Relaxed crystal structures

YCo4Ga (Cmmm), relaxed in revTPSS:
{"group": "Cmmm", "cell": {"a": 4.812, "b": 8.768, "c": 3.956}, "sites": [["Y", "2a", 0, 0, 0], ["Co", "4i", 0, 0.3116, 0], ["Ga", "2c", 0.5, 0, 0.5], ["Co", "4f", 0.25, 0.25, 0.5]]}

CrMnCo4GaSn (P4/mmm), relaxed in r2SCAN:
{"group": "P4/mmm", "cell": {"a": 4.114, "c": 5.819}, "sites": [["Co", "4i", 0, 0.5, 0.2349], ["Mn", "1b", 0, 0, 0.5], ["Cr", "1c", 0.5, 0.5, 0], ["Ga", "1a", 0, 0, 0], ["Sn", "1d", 0.5, 0.5, 0.5]]}

ScMn2Co4Ga (P4/mmm), relaxed in revTPSS:
{"group": "P4/mmm", "cell": {"a": 4.069, "c": 5.778}, "sites": [["Co", "4i", 0, 0.5, 0.2394], ["Mn", "1b", 0, 0, 0.5], ["Mn", "1c", 0.5, 0.5, 0], ["Ga", "1a", 0, 0, 0], ["Sc", "1d", 0.5, 0.5, 0.5]]}

Fe2CoGa (F-43m), relaxed in OFR2:
{"group": "F-43m", "cell": {"a": 5.659}, "sites": [["Ga", "4a", 0, 0, 0], ["Fe", "4b", 0.5, 0.5, 0.5], ["Fe", "4c", 0.25, 0.25, 0.25], ["Co", "4d", 0.75, 0.75, 0.75]]}

ScMn4Co8Ga3 (Pm-3m), relaxed in r2SCAN:
{"group": "Pm-3m", "cell": {"a": 5.766}, "sites": [["Mn", "1a", 0, 0, 0], ["Mn", "3c", 0, 0.5, 0.5], ["Co", "8g", 0.246, 0.246, 0.246], ["Ga", "3d", 0.5, 0, 0], ["Sc", "1b", 0.5, 0.5, 0.5]]}
